Relaxed point defects in Cd3Mg2Se5 (Cmc21)

Each is one defect in a periodic cell, named by the atoms that it adds and removes. Nearby atoms may have rearranged, and its site needn't be the most stable one. Unless it was free, the lattice is the bulk crystal's, which may come from another functional.

Mg in place of one Se atom (Cd18Mg13Se29, charge +4), relaxed in r2SCAN+rVV10:
60
Lattice="0 7.3897 -6.9525 -10.6749 3.6948 0 0 7.3897 13.905" pbc="T T T"
Se -4.117 10.052 -4.526
Se -8.506 10.023 -4.364
Se -2.088 6.33 -4.075
Cd -10.509 8.605 -3.458
Cd -6.368 8.72 -3.519
Mg -2.149 8.863 -3.39
Mg -2.069 6.297 -1.395
Se -8.185 4.72 -0.973
Se -8.601 12.272 -0.982
Se -6.465 8.72 -0.883
Se -2.148 8.72 -0.866
Se -0.067 4.89 -0.665
Se -4.067 4.9 -0.644
Cd -4.629 2.26 -0.29
Cd -10.284 5.932 -0.29
Cd -6.303 6.278 0.042
Mg -8.567 9.915 -0.004
Cd -4.322 9.921 0.062
Cd -10.626 13.547 0.111
Mg -2.111 3.609 0.715
Se -0.142 2.635 2.439
Se -8.473 10.06 2.544
Se -6.644 6.338 2.648
Se -4.204 9.894 2.68
Se -6.474 13.492 2.66
Se -10.603 13.606 2.733
Mg -8.704 5.022 3.427
Cd -4.257 12.425 3.549
Cd -6.375 8.812 3.641
Mg -8.545 12.395 3.621
Cd -10.658 16.133 3.596
Cd -4.888 4.806 3.711
Cd -10.109 8.521 3.73
Mg -2.075 9.24 3.771
Se -6.705 15.807 6.037
Se -8.615 12.241 6.145
Se -4.234 5.025 6.163
Se -0.033 4.965 6.203
Se -2.13 8.597 6.165
Se -6.492 8.689 6.238
Se -4.132 12.357 6.209
Se -0.097 12.415 6.262
Cd -6.495 6.164 6.991
Mg -2.123 6.21 7.016
Mg -8.604 9.871 7.041
Cd -6.407 13.354 6.99
Mg -8.604 17.18 6.997
Cd -4.274 9.859 7.072
Cd 0 9.896 7.087
Mg -2.145 13.61 7.165
Se -2.12 6.262 9.574
Se -8.557 9.969 9.566
Se -6.37 13.621 9.627
Se -4.196 9.806 9.731
Se -10.639 13.51 9.755
Cd -6.472 8.606 10.331
Mg -8.449 12.351 10.379
Mg -2.09 8.616 10.52
Cd -4.313 12.275 10.472
Se -2.116 8.674 13.167

Mg in place of one Se atom (Cd18Mg13Se29, charge -2), relaxed in r2SCAN+rVV10:
60
Lattice="0 7.3897 -6.9525 -10.6749 3.6948 0 0 7.3897 13.905" pbc="T T T"
Se -2.069 6.21 -4.37
Se -8.447 10.084 -4.36
Se -4.053 9.687 -4.326
Mg -1.932 8.605 -3.461
Cd -10.55 8.698 -3.514
Cd -6.345 8.67 -3.498
Se -8.377 12.398 -1.074
Se -8.59 4.803 -1.045
Se -0.016 4.99 -0.861
Se -6.489 8.571 -0.862
Se -2.111 8.587 -0.892
Se -4.318 5.036 -0.762
Mg -8.544 9.97 -0.222
Cd -10.573 13.513 -0.078
Cd -4.211 2.503 -0.003
Cd -10.58 6.164 0.023
Mg -2.151 6.169 0.022
Cd -4.333 9.836 0.017
Cd -6.464 13.397 0.493
Cd -6.679 6.043 0.556
Se -8.823 10.14 2.329
Se -2.389 6.119 2.575
Se -0.081 9.859 2.622
Se -10.483 6.103 2.672
Cd -7.137 8.041 2.677
Se -4.446 9.62 2.688
Cd -5.04 4.826 2.792
Se -6.466 13.477 3.049
Mg -7.926 5.291 3.151
Cd -0.138 4.964 3.329
Mg -2.208 8.555 3.339
Cd -4.193 12.094 3.478
Mg -8.691 12.331 3.544
Cd -0.014 12.349 3.523
Mg -5.615 6.799 4.647
Se -2.139 8.513 5.97
Se -0.016 4.968 6.052
Se -8.546 12.181 6.091
Se -4.139 12.303 6.153
Se -10.638 16.023 6.179
Se -6.449 16.054 6.161
Se -4.267 5.027 6.273
Se -6.369 8.532 6.422
Mg -8.551 9.751 6.918
Cd -0.028 9.788 6.934
Cd -6.379 13.516 6.913
Mg -2.109 6.137 6.991
Mg -2.074 13.566 6.982
Mg -8.536 17.292 6.992
Cd -4.179 9.823 7.071
Se -8.554 9.88 9.487
Se -2.157 6.228 9.564
Se -10.666 13.537 9.581
Se -6.458 13.515 9.557
Se -4.139 9.874 9.715
Mg -8.559 12.297 10.346
Mg -2.056 8.619 10.491
Cd -6.387 8.705 10.455
Cd -4.238 12.415 10.532
Se -2.076 8.565 13.029

Mg in place of one Se atom (Cd18Mg13Se29, charge -4), relaxed in r2SCAN+rVV10:
60
Lattice="0 7.3897 -6.9525 -10.6749 3.6948 0 0 7.3897 13.905" pbc="T T T"
Se -2.192 6.149 -4.378
Se -8.686 9.811 -4.412
Se -4.183 9.829 -4.267
Cd -0.079 4.845 -3.461
Mg -2.191 8.544 -3.504
Cd -6.431 8.752 -3.427
Cd -4.333 4.97 -3.19
Se -2.184 8.542 -0.953
Se -8.463 4.898 -0.901
Se -8.56 12.232 -0.891
Se -0.008 4.918 -0.817
Se -6.504 8.515 -0.825
Se -4.429 5.105 -0.547
Cd -4.385 9.926 -0.221
Cd -10.624 6.062 -0.008
Mg -2.136 6.141 -0.033
Mg -8.525 9.815 0.01
Cd -0.045 9.764 0.031
Cd -4.273 2.55 0.06
Cd -6.861 5.874 1.502
Cd -5.926 8.306 2.389
Se -3.871 10.087 2.437
Se -1.685 6.302 2.477
Cd -4.245 5.34 2.599
Se -8.31 9.963 2.56
Se -0.122 2.392 2.655
Se -10.589 13.605 2.699
Se -6.477 13.568 2.914
Mg -8.646 4.849 3.368
Mg -2.039 8.631 3.399
Cd -10.352 8.579 3.459
Mg -8.592 12.257 3.514
Cd -4.161 12.419 3.52
Cd -10.651 16.131 3.481
Mg -6.195 6.211 4.265
Se -6.547 8.412 5.891
Se -2.17 8.556 5.97
Se -0.045 4.923 6.132
Se -4.351 5.082 6.071
Se -8.548 12.173 6.074
Se -0.032 12.365 6.142
Se -4.215 12.292 6.154
Se -6.503 16.058 6.199
Mg -2.191 6.155 6.882
Mg -8.519 9.722 6.878
Cd -4.441 9.686 6.912
Cd -0.03 9.805 6.908
Mg -8.611 17.327 6.948
Cd -6.424 13.516 6.999
Mg -2.156 13.552 6.98
Cd -6.484 6.138 7.298
Se -2.086 6.34 9.461
Se -8.499 9.945 9.452
Se -0.026 9.741 9.58
Se -4.223 9.908 9.59
Se -6.489 13.56 9.627
Mg -2.168 8.678 10.455
Cd -6.391 8.75 10.518
Mg -8.556 12.321 10.468
Se -2.182 8.554 13.008

Mg in place of one Se atom (Cd18Mg13Se29, charge +3, atomic moments summing to 0.4 μB), relaxed in r2SCAN+rVV10:
60
Lattice="0 7.3897 -6.9525 -10.6749 3.6948 0 0 7.3897 13.905" pbc="T T T"
Se -4.097 9.968 -4.455
Se -8.497 10.013 -4.342
Se -2.097 6.244 -4.075
Cd -6.379 8.701 -3.479
Cd -10.492 8.569 -3.441
Mg -2.078 8.773 -3.43
Mg -2.054 6.282 -1.374
Se -8.225 4.761 -0.967
Se -2.132 8.717 -0.891
Se -8.585 12.283 -0.937
Se -6.478 8.728 -0.843
Se -0.044 4.891 -0.662
Se -4.054 4.917 -0.609
Cd -4.511 2.28 -0.198
Cd -10.347 5.93 -0.203
Cd -4.302 9.925 0.044
Cd -10.627 13.635 0.039
Cd -6.308 6.277 0.065
Mg -8.575 9.935 0.061
Mg -2.05 3.889 1.047
Se -0.035 2.518 2.49
Se -8.664 9.956 2.602
Se -6.438 6.251 2.686
Se -4.284 9.87 2.679
Se -6.5 13.479 2.655
Se -10.654 13.591 2.687
Mg -8.55 5.033 3.477
Cd -0.201 5.072 3.453
Mg -8.591 12.335 3.55
Cd -4.276 12.4 3.539
Cd -4.388 4.945 3.626
Cd -6.512 8.76 3.597
Cd -10.661 16.104 3.591
Mg -2.13 9.142 3.694
Se -0.055 5.018 6.086
Se -2.135 8.596 6.128
Se -8.592 12.271 6.098
Se -6.629 15.881 6.062
Se -4.192 5.044 6.187
Se -6.486 8.702 6.214
Se -4.135 12.368 6.205
Se -0.054 12.418 6.26
Cd -6.466 6.18 6.972
Mg -2.085 6.214 7.049
Mg -8.621 9.878 6.958
Cd -4.272 9.867 7.05
Cd 0 9.888 7.048
Cd -6.405 13.405 6.979
Mg -8.569 17.211 7.011
Mg -2.124 13.604 7.147
Se -8.571 9.94 9.512
Se -2.129 6.257 9.602
Se -6.386 13.594 9.633
Se -4.204 9.785 9.712
Se -10.648 13.484 9.719
Cd -6.484 8.597 10.346
Mg -8.472 12.315 10.378
Mg -2.097 8.612 10.549
Cd -4.341 12.238 10.519
Se -2.102 8.648 13.164

Mg in place of one Se atom (Cd18Mg13Se29, charge -1, atomic moments summing to 0.4 μB), relaxed in r2SCAN+rVV10:
60
Lattice="0 7.3897 -6.9525 -10.6749 3.6948 0 0 7.3897 13.905" pbc="T T T"
Se -2.082 6.184 -4.352
Se -4.123 9.599 -4.285
Se -8.463 10.038 -4.305
Cd -10.586 8.656 -3.473
Cd -6.406 8.587 -3.376
Mg -1.967 8.57 -3.423
Se -8.426 12.322 -1.083
Se -8.567 4.84 -0.91
Se -2.13 8.584 -0.854
Se -0.079 4.992 -0.812
Se -4.324 4.99 -0.719
Se -6.517 8.515 -0.71
Mg -8.598 9.93 -0.142
Cd -10.577 13.528 -0.104
Cd -4.238 2.434 0.021
Cd -10.655 6.165 0.037
Cd -4.338 9.851 0.023
Mg -2.204 6.183 0.082
Cd -6.607 6.008 0.625
Se -8.9 10.13 2.396
Se -10.634 13.622 2.589
Se -10.573 6.145 2.694
Se -2.486 6.232 2.667
Se -4.367 9.619 2.722
Cd -5.147 4.673 2.76
Se -6.414 13.481 2.787
Cd -7.259 8.049 2.894
Mg -8.101 5.247 3.258
Mg -2.041 8.685 3.328
Cd -0.24 4.998 3.413
Cd -4.224 12.135 3.526
Mg -8.592 12.369 3.504
Cd -10.658 16.112 3.493
Mg -4.874 7.154 4.261
Se -4.238 4.998 6.017
Se -2.167 8.517 5.957
Se -6.326 8.567 6.082
Se -10.659 8.685 6.089
Se -8.528 12.207 6.052
Se -4.171 12.331 6.172
Se -10.65 16.019 6.161
Se -6.485 16.04 6.158
Mg -2.133 6.116 6.95
Mg -8.474 9.775 6.877
Cd -0.014 9.78 6.944
Cd -6.403 13.528 6.97
Mg -2.078 13.551 6.994
Mg -8.561 17.267 7.035
Cd -6.398 6.094 7.133
Cd -4.234 9.841 7.061
Se -2.178 6.201 9.523
Se -8.495 9.899 9.459
Se -10.65 13.497 9.603
Se -6.466 13.484 9.615
Se -4.162 9.854 9.694
Mg -8.546 12.275 10.44
Cd -6.384 8.643 10.463
Mg -2.078 8.595 10.46
Cd -4.241 12.377 10.556
Se -2.102 8.54 13.011

Mg in place of one Se atom (Cd18Mg13Se29, charge -3, atomic moments summing to 0.4 μB), relaxed in r2SCAN+rVV10:
60
Lattice="0 7.3897 -6.9525 -10.6749 3.6948 0 0 7.3897 13.905" pbc="T T T"
Se -2.17 6.142 -4.379
Se -8.641 9.783 -4.383
Se -4.214 9.797 -4.22
Cd -0.059 4.84 -3.454
Mg -2.192 8.535 -3.493
Cd -6.426 8.674 -3.348
Cd -4.313 4.968 -3.248
Se -8.494 12.277 -0.969
Se -8.45 4.89 -0.884
Se -2.147 8.543 -0.944
Se -10.658 8.621 -0.818
Se -6.485 8.473 -0.723
Se -4.363 5.054 -0.625
Cd -4.355 9.926 -0.247
Cd -10.619 6.064 -0.026
Mg -2.115 6.133 -0.042
Cd 0 9.785 -0.014
Mg -8.51 9.854 -0.037
Cd -4.259 2.528 0.102
Cd -6.84 5.825 1.527
Se -3.932 10.067 2.415
Se -1.735 6.302 2.481
Cd -6.073 8.385 2.513
Se -8.376 10.02 2.517
Se -0.15 2.405 2.636
Cd -4.259 5.284 2.572
Se -10.6 13.608 2.66
Se -6.467 13.566 2.927
Mg -8.69 4.848 3.309
Cd -10.389 8.593 3.432
Mg -2.059 8.651 3.363
Mg -8.602 12.294 3.531
Cd -4.162 12.389 3.521
Cd -0.005 12.424 3.47
Mg -6.191 6.293 4.271
Se -4.369 5.088 5.996
Se -6.527 8.471 6.005
Se -2.171 8.565 5.95
Se -0.041 4.942 6.11
Se -8.56 12.193 6.087
Se -0.02 12.358 6.135
Se -4.219 12.294 6.161
Se -6.482 16.056 6.199
Mg -2.205 6.154 6.845
Cd -4.385 9.719 6.92
Mg -8.548 9.753 6.92
Cd -0.043 9.812 6.929
Cd -6.429 13.527 6.996
Mg -2.141 13.542 6.978
Mg -8.592 17.313 6.965
Cd -6.444 6.139 7.319
Se -2.109 6.322 9.433
Se -8.519 9.945 9.486
Se -0.029 9.736 9.589
Se -4.219 9.884 9.59
Se -6.488 13.53 9.626
Mg -2.162 8.649 10.454
Cd -6.403 8.747 10.519
Mg -8.562 12.318 10.489
Se -2.178 8.542 13.007

Cd in place of one Se atom (Cd19Mg12Se29, charge +2), relaxed in r2SCAN+rVV10:
60
Lattice="0 7.3897 -6.9525 -10.6749 3.6948 0 0 7.3897 13.905" pbc="T T T"
Se -8.52 9.94 -4.374
Se -4.209 9.829 -4.333
Se -2.123 6.207 -4.146
Cd -10.507 8.516 -3.467
Cd -6.413 8.63 -3.473
Mg -2.095 8.758 -3.454
Mg -2.098 6.169 -1.504
Se -8.496 4.824 -0.906
Se -2.124 8.593 -0.872
Se -8.53 12.26 -0.927
Se -6.499 8.673 -0.835
Se -4.152 4.946 -0.698
Se -0.038 4.938 -0.725
Cd -4.265 2.351 -0.04
Cd -10.649 6.045 -0.025
Cd -6.43 6.186 -0.013
Cd -4.299 9.847 -0.015
Mg -8.58 9.898 0.005
Cd -10.624 13.555 -0.001
Cd -2.154 5.529 1.638
Se -10.64 6.124 2.633
Se -6.433 6.168 2.636
Se -4.252 9.816 2.636
Se -8.589 9.935 2.561
Se -10.65 13.499 2.658
Se -6.466 13.472 2.663
Mg -8.521 4.94 3.479
Cd -4.338 4.894 3.531
Cd -10.637 8.611 3.51
Cd -6.463 8.66 3.534
Mg -8.554 12.304 3.533
Cd -4.263 12.333 3.542
Mg -2.122 8.986 3.634
Cd -10.663 16.019 3.561
Se -4.184 4.967 6.122
Se -0.025 4.976 6.122
Se -2.143 8.535 6.089
Se -8.545 12.224 6.076
Se -6.485 16 6.136
Se -6.484 8.641 6.161
Se -4.182 12.32 6.199
Se -0.015 12.325 6.223
Cd -6.409 6.138 6.976
Mg -2.109 6.15 7.005
Mg -8.577 9.843 6.986
Cd -4.287 9.818 7.014
Cd -10.658 13.495 7.005
Cd -6.415 13.498 6.968
Mg -8.558 17.218 6.968
Mg -2.109 13.494 7.088
Se -8.55 9.871 9.54
Se -2.124 6.172 9.552
Se -6.493 13.515 9.624
Se -0.01 9.738 9.661
Se -4.196 9.755 9.662
Cd -6.435 8.579 10.441
Mg -8.557 12.25 10.442
Mg -2.111 8.538 10.496
Cd -4.4 12.219 10.46
Se -2.119 8.465 13.061

Cd in place of one Se atom (Cd19Mg12Se29, charge +4), relaxed in r2SCAN+rVV10:
60
Lattice="0 7.3897 -6.9525 -10.6749 3.6948 0 0 7.3897 13.905" pbc="T T T"
Se -4.161 10.015 -4.476
Se -8.499 10.024 -4.38
Se -2.093 6.338 -4.089
Cd -10.515 8.612 -3.516
Cd -6.401 8.69 -3.497
Mg -2.146 8.871 -3.384
Mg -2.068 6.289 -1.398
Se -8.209 4.738 -0.968
Se -8.591 12.29 -0.976
Se -6.46 8.732 -0.869
Se -2.137 8.711 -0.86
Se -4.113 4.929 -0.683
Se -0.009 4.922 -0.73
Cd -4.58 2.256 -0.252
Cd -10.33 5.944 -0.324
Mg -8.545 9.943 0.008
Cd -6.337 6.294 0.055
Cd -4.304 9.915 0.068
Cd -10.624 13.556 0.112
Cd -2.097 3.708 0.767
Se -0.119 2.621 2.461
Se -8.491 10.063 2.553
Se -6.633 6.342 2.66
Se -4.218 9.891 2.685
Se -6.484 13.499 2.67
Se -10.614 13.594 2.733
Mg -8.673 5.011 3.437
Cd -4.267 12.423 3.543
Cd -6.394 8.819 3.646
Mg -8.553 12.396 3.626
Cd -10.661 16.118 3.596
Cd -4.891 4.799 3.726
Cd -10.12 8.517 3.74
Mg -2.089 9.237 3.771
Se -6.673 15.831 6.048
Se -8.601 12.239 6.148
Se -4.234 5.021 6.175
Se -0.032 4.973 6.213
Se -2.13 8.594 6.164
Se -6.494 8.691 6.24
Se -4.135 12.353 6.203
Se -0.079 12.396 6.262
Cd -6.486 6.173 7.003
Mg -2.126 6.209 7.015
Cd -6.401 13.372 6.982
Mg -8.595 17.186 6.982
Mg -8.6 9.873 7.05
Cd -4.275 9.859 7.062
Cd -10.668 13.572 7.085
Mg -2.134 13.579 7.157
Se -2.121 6.242 9.568
Se -8.56 9.959 9.575
Se -6.38 13.607 9.623
Se -4.193 9.798 9.716
Se -10.641 13.504 9.749
Cd -6.466 8.612 10.346
Mg -8.455 12.341 10.384
Cd -4.306 12.27 10.428
Mg -2.092 8.599 10.495
Se -2.116 8.615 13.128

Cd in place of one Se atom (Cd19Mg12Se29, charge -2), relaxed in r2SCAN+rVV10:
60
Lattice="0 7.3897 -6.9525 -10.6749 3.6948 0 0 7.3897 13.905" pbc="T T T"
Se -2.099 6.142 -4.398
Se -8.478 10.009 -4.425
Se -4.108 9.573 -4.28
Cd -10.57 8.676 -3.518
Mg -2.014 8.487 -3.423
Cd -6.413 8.65 -3.403
Cd -4.259 5.006 -3.298
Se -8.867 4.696 -1.154
Se -8.441 12.314 -1.195
Se -2.093 8.521 -0.866
Se -10.671 8.694 -0.863
Se -6.526 8.46 -0.783
Se -4.396 5.096 -0.687
Se -4.089 12.166 -0.578
Mg -8.505 9.941 -0.164
Cd -10.557 13.491 -0.078
Cd -0.078 2.479 -0.044
Mg -2.148 6.115 0.042
Cd -4.322 2.59 0.066
Cd -4.334 9.637 0.147
Cd -7.04 5.894 0.393
Se -8.585 10.241 2.378
Se -0.061 2.478 2.607
Se -2.018 6.168 2.589
Se -0.065 9.902 2.605
Se -6.433 13.554 2.578
Cd -5.927 6.259 2.83
Se -4.341 9.692 2.784
Mg -8.432 5.19 3.081
Cd -4.233 12.246 3.338
Mg -2.145 8.572 3.426
Cd -10.483 8.717 3.388
Cd -0.018 12.39 3.496
Mg -8.588 12.504 3.457
Cd -6.893 8.573 3.603
Cd -4.092 4.655 3.669
Se -2.147 8.5 6.013
Se -8.526 12.275 6.016
Se -4.182 12.372 6.039
Se -10.602 8.654 6.077
Se -0.047 12.327 6.147
Se -6.474 16.066 6.089
Se -6.419 8.745 6.294
Cd -6.324 6.153 6.816
Cd -0.038 9.8 6.898
Cd -6.368 13.558 6.932
Mg -2.138 13.594 6.945
Mg -8.592 17.219 6.928
Mg -2.037 6.12 6.974
Mg -8.548 9.879 6.97
Cd -4.193 9.905 6.986
Se -2.118 6.304 9.531
Se -8.536 9.895 9.507
Se -0.004 9.855 9.543
Se -4.152 9.921 9.642
Se -6.455 13.526 9.573
Mg -8.577 12.315 10.27
Cd -6.344 8.653 10.375
Mg -2.086 8.678 10.463
Se -2.245 8.6 13.004

Cd in place of one Se atom (Cd19Mg12Se29, charge -4), relaxed in r2SCAN+rVV10:
60
Lattice="0 7.3897 -6.9525 -10.6749 3.6948 0 0 7.3897 13.905" pbc="T T T"
Se -2.147 6.136 -4.35
Se -8.818 9.785 -4.322
Se -4.062 9.818 -4.253
Cd -6.418 8.921 -3.578
Cd -0.123 4.704 -3.368
Mg -2.146 8.5 -3.381
Mg -8.86 12.118 -3.14
Se -8.546 4.942 -0.956
Se -6.505 8.872 -0.951
Se -4.279 5.089 -0.763
Se -2.192 8.539 -0.827
Se -0.033 4.881 -0.719
Se -8.763 12.203 -0.588
Cd -4.294 9.979 0.045
Cd -4.301 2.6 0.105
Cd -10.658 6.06 0.129
Mg -2.118 6.154 0.1
Mg -8.607 9.815 0.184
Cd -0.143 9.884 0.208
Cd -6.518 6.53 0.352
Se -6.462 13.536 2.46
Cd -6.544 5.104 2.586
Se -1.617 6.368 2.596
Se -4.144 9.827 2.684
Se -8.264 9.857 2.698
Se -0.094 2.405 2.782
Se -10.6 13.616 2.86
Cd -6.143 7.895 2.958
Cd -3.993 5.349 3.307
Mg -8.429 12.296 3.444
Mg -2.058 8.688 3.54
Cd -4.409 12.315 3.475
Cd -10.348 8.594 3.628
Cd -10.634 16.16 3.551
Cd -6.503 6.086 5.231
Se -4.1 5.02 6.14
Se -2.144 8.613 6.113
Se -6.449 8.69 6.056
Se -8.528 12.266 6.059
Se -4.207 12.353 6.166
Se -6.495 16.101 6.19
Se -10.649 16.153 6.214
Se -10.649 8.697 6.28
Cd -10.654 13.59 6.905
Mg -2.117 6.213 7.043
Mg -8.448 9.834 6.979
Cd -4.372 9.799 7.04
Cd -6.41 13.564 7.005
Mg -2.147 13.588 6.997
Mg -8.537 17.414 7.055
Se -2.168 6.221 9.614
Se -0.075 9.657 9.57
Se -8.471 9.954 9.551
Se -6.52 13.655 9.647
Se -4.243 9.873 9.706
Mg -8.57 12.338 10.431
Cd -6.415 8.498 10.469
Mg -2.191 8.593 10.502
Cd -4.344 12.402 10.536
Se -2.189 8.594 13.059

Cd in place of one Se atom (Cd19Mg12Se29, charge +3, atomic moments summing to 0.5 μB), relaxed in r2SCAN+rVV10:
60
Lattice="0 7.3897 -6.9525 -10.6749 3.6948 0 0 7.3897 13.905" pbc="T T T"
Se -4.169 9.923 -4.432
Se -8.508 9.979 -4.359
Se -2.116 6.266 -4.114
Cd -10.525 8.574 -3.472
Cd -6.396 8.661 -3.485
Mg -2.114 8.802 -3.439
Mg -2.094 6.269 -1.428
Se -8.397 4.819 -0.929
Se -6.476 8.71 -0.852
Se -2.126 8.701 -0.896
Se -8.553 12.285 -0.94
Se -4.128 4.948 -0.677
Se -0.05 4.947 -0.699
Cd -4.339 2.306 -0.184
Cd -10.569 6.005 -0.187
Cd -6.389 6.237 0.005
Mg -8.568 9.92 -0.004
Cd -4.299 9.887 0.029
Cd -10.619 13.576 0.052
Cd -2.138 4.597 1.424
Se -0.026 2.472 2.522
Se -8.54 10.013 2.549
Se -6.526 6.272 2.642
Se -4.246 9.877 2.661
Se -6.483 13.512 2.68
Se -10.624 13.577 2.69
Mg -8.576 4.976 3.472
Cd -4.268 12.405 3.537
Cd -10.35 8.53 3.607
Cd -6.433 8.756 3.595
Mg -8.56 12.363 3.578
Cd -10.645 16.101 3.575
Cd -4.658 4.832 3.66
Mg -2.104 9.201 3.717
Se -2.132 8.589 6.124
Se -8.565 12.255 6.108
Se -6.553 15.969 6.116
Se -4.208 5.011 6.169
Se -0.014 4.994 6.152
Se -6.489 8.676 6.202
Se -4.166 12.338 6.195
Se -0.029 12.371 6.237
Cd -6.45 6.172 7.006
Mg -2.102 6.198 6.987
Cd -4.284 9.847 7.043
Mg -8.578 9.884 7.01
Cd -6.404 13.474 6.961
Cd -10.654 13.554 7.046
Mg -8.573 17.235 6.988
Mg -2.119 13.521 7.113
Se -2.117 6.201 9.532
Se -8.545 9.944 9.548
Se -6.431 13.564 9.62
Se -4.192 9.776 9.69
Se -10.667 13.483 9.7
Cd -6.457 8.62 10.419
Cd -4.353 12.242 10.448
Mg -8.511 12.32 10.422
Mg -2.096 8.555 10.478
Se -2.119 8.485 13.053

Cd in place of one Se atom (Cd19Mg12Se29, charge -3, atomic moments summing to 0.4 μB), relaxed in r2SCAN+rVV10:
60
Lattice="0 7.3897 -6.9525 -10.6749 3.6948 0 0 7.3897 13.905" pbc="T T T"
Se -8.688 9.879 -4.368
Se -2.176 6.289 -4.348
Se -4.262 10.177 -4.242
Mg -2.333 8.724 -3.461
Cd -6.397 8.844 -3.503
Cd -0.084 4.876 -3.429
Mg -8.957 12.066 -3.026
Se -8.597 4.824 -1.018
Se -2.215 8.529 -0.903
Se -6.496 8.645 -0.88
Se -0.005 4.826 -0.765
Se -4.211 5.018 -0.825
Se -8.881 12.007 -0.472
Mg -2.072 6.142 0.016
Cd -4.34 9.882 -0.011
Cd -4.307 2.542 0.096
Cd -10.656 6.014 0.102
Cd -6.479 6.164 0.23
Cd -0.206 9.866 0.208
Mg -8.564 9.615 0.259
Se -6.437 13.52 2.42
Se -1.67 6.31 2.535
Se -3.908 10.027 2.606
Se -0.128 2.367 2.756
Cd -6.846 5.858 2.796
Se -8.158 9.707 2.77
Se -10.518 13.583 2.835
Cd -4.146 5.708 3.402
Mg -8.37 12.21 3.386
Cd -5.725 8.29 3.505
Mg -1.965 8.657 3.49
Cd -4.334 12.468 3.489
Cd -10.613 16.13 3.532
Cd -10.376 8.552 3.579
Cd -6.651 5.924 5.57
Se -8.518 12.226 6.006
Se -4.155 4.959 6.124
Se -2.152 8.535 6.052
Se -6.49 16.059 6.141
Se -0.004 4.956 6.238
Se -6.437 8.588 6.205
Se -4.213 12.313 6.163
Se -0.022 12.375 6.195
Mg -8.499 9.821 6.935
Cd -10.666 13.505 6.879
Mg -2.15 6.156 7.03
Cd -4.299 9.779 7.041
Cd -6.423 13.538 6.974
Mg -2.155 13.561 6.999
Mg -8.578 17.299 6.976
Se -8.481 9.96 9.503
Se -2.093 6.291 9.591
Se -0.047 9.792 9.554
Se -6.498 13.643 9.618
Se -4.221 9.86 9.692
Cd -6.428 8.5 10.414
Mg -8.578 12.351 10.374
Mg -2.125 8.658 10.5
Cd -4.313 12.391 10.463
Se -2.201 8.561 13.057

One interstitial Cd atom (Cd37Mg24Se60, charge +2), relaxed in r2SCAN+rVV10:
121
Lattice="0 0 -13.905 10.6749 11.0845 0 10.6749 -11.0845 0" pbc="T T T"
Mg 8.595 -4.874 -13.889
Cd 14.939 -1.213 -13.884
Mg 12.781 2.525 -13.878
Cd 17.128 2.472 -13.867
Cd 10.656 6.184 -13.887
Cd 14.916 6.171 -13.875
Se 12.827 -4.823 -11.365
Se 19.234 -1.155 -11.392
Se 2.117 -1.126 -11.395
Se 8.532 2.576 -11.394
Se 10.702 -8.623 -11.299
Se 8.56 -4.843 -11.328
Se 10.683 -1.264 -11.281
Se 6.501 -1.221 -11.304
Se 4.209 2.468 -11.297
Se 12.794 2.555 -11.312
Se 6.483 6.158 -11.278
Se 14.892 -1.206 -11.23
Se 17.17 2.454 -11.212
Se 10.704 6.131 -11.233
Se 14.883 6.164 -11.221
Cd 10.715 -6.12 -10.451
Cd 14.949 -6.116 -10.454
Cd 4.267 -2.366 -10.537
Mg 8.571 -2.443 -10.457
Mg 12.797 -2.44 -10.455
Cd 17.11 -2.423 -10.461
Mg 19.299 1.227 -10.512
Mg 2.127 1.26 -10.474
Cd 6.415 1.288 -10.475
Cd 10.624 1.251 -10.509
Mg 8.571 4.952 -10.455
Cd 10.685 8.659 -10.458
Cd 6.432 -6.106 -10.448
Cd 14.935 1.299 -10.427
Mg 12.8 4.939 -10.408
Se 8.518 -2.56 -7.897
Se 12.828 -2.484 -7.893
Se 4.225 -2.222 -7.87
Se 19.428 1.087 -7.944
Se 2.157 1.204 -7.912
Se 8.567 4.895 -7.893
Se 10.672 -6.071 -7.794
Se 14.887 -6.09 -7.808
Se 17.151 -2.388 -7.809
Se 10.525 1.192 -7.846
Se 6.46 1.318 -7.826
Se 12.878 4.828 -7.797
Se 10.715 8.637 -7.797
Se 6.405 -6.162 -7.737
Se 14.887 1.372 -7.711
Cd 17.364 2.309 -7.124
Mg 12.564 2.355 -7.07
Cd 14.933 6.446 -7.102
Mg 8.551 -4.928 -6.956
Mg 12.802 -4.883 -6.985
Cd 10.656 -1.311 -6.971
Mg 19.277 -1.285 -6.965
Mg 2.078 -1.158 -6.971
Cd 6.492 -1.16 -6.967
Cd 14.948 -1.225 -6.958
Cd 4.262 2.493 -6.973
Mg 8.52 2.519 -6.978
Cd 6.425 6.176 -6.99
Cd 10.777 -8.558 -6.949
Cd 10.685 6.142 -6.939
Cd 15.002 3.693 -5.821
Se 12.853 2.567 -4.457
Se 8.591 -4.835 -4.406
Se 12.824 -4.836 -4.429
Se 2.117 -1.163 -4.419
Se 19.2 -1.128 -4.419
Se 17.077 2.499 -4.369
Se 8.552 2.568 -4.421
Se 14.906 6.086 -4.369
Se 10.669 -8.634 -4.31
Se 10.706 -1.252 -4.321
Se 14.89 -1.268 -4.321
Se 6.5 -1.25 -4.329
Se 4.201 2.45 -4.334
Se 6.477 6.142 -4.343
Se 10.666 6.152 -4.297
Cd 10.728 -6.121 -3.47
Cd 14.943 -6.124 -3.501
Mg 12.8 -2.472 -3.473
Cd 17.106 -2.457 -3.477
Mg 8.596 -2.446 -3.483
Cd 4.268 -2.348 -3.49
Mg 2.114 1.241 -3.506
Cd 10.589 1.224 -3.464
Mg 19.25 1.246 -3.51
Cd 6.411 1.278 -3.507
Mg 8.555 4.953 -3.48
Cd 10.647 8.672 -3.474
Cd 6.53 -6.053 -3.368
Cd 14.923 1.157 -3.377
Mg 12.736 4.977 -3.435
Se 2.143 1.192 -0.959
Se 19.219 1.217 -0.961
Se 14.886 -6.095 -0.86
Se 8.557 -2.503 -0.937
Se 12.824 -2.489 -0.924
Se 4.211 -2.426 -0.859
Se 6.476 1.292 -0.868
Se 8.548 4.904 -0.933
Se 12.8 4.899 -0.904
Se 6.477 -6.091 -0.764
Se 10.687 -6.073 -0.829
Se 17.141 -2.391 -0.84
Se 10.696 1.319 -0.836
Se 14.888 1.322 -0.777
Se 10.674 8.69 -0.834
Cd 10.702 -8.598 -0.046
Mg 12.807 -4.884 -0.018
Mg 2.112 -1.19 -0.046
Cd 6.429 -1.212 -0.044
Cd 10.685 -1.217 -0.028
Mg 19.241 -1.184 -0.044
Cd 4.264 2.482 -0.036
Mg 8.556 2.513 -0.042
Cd 6.413 6.177 -0.02
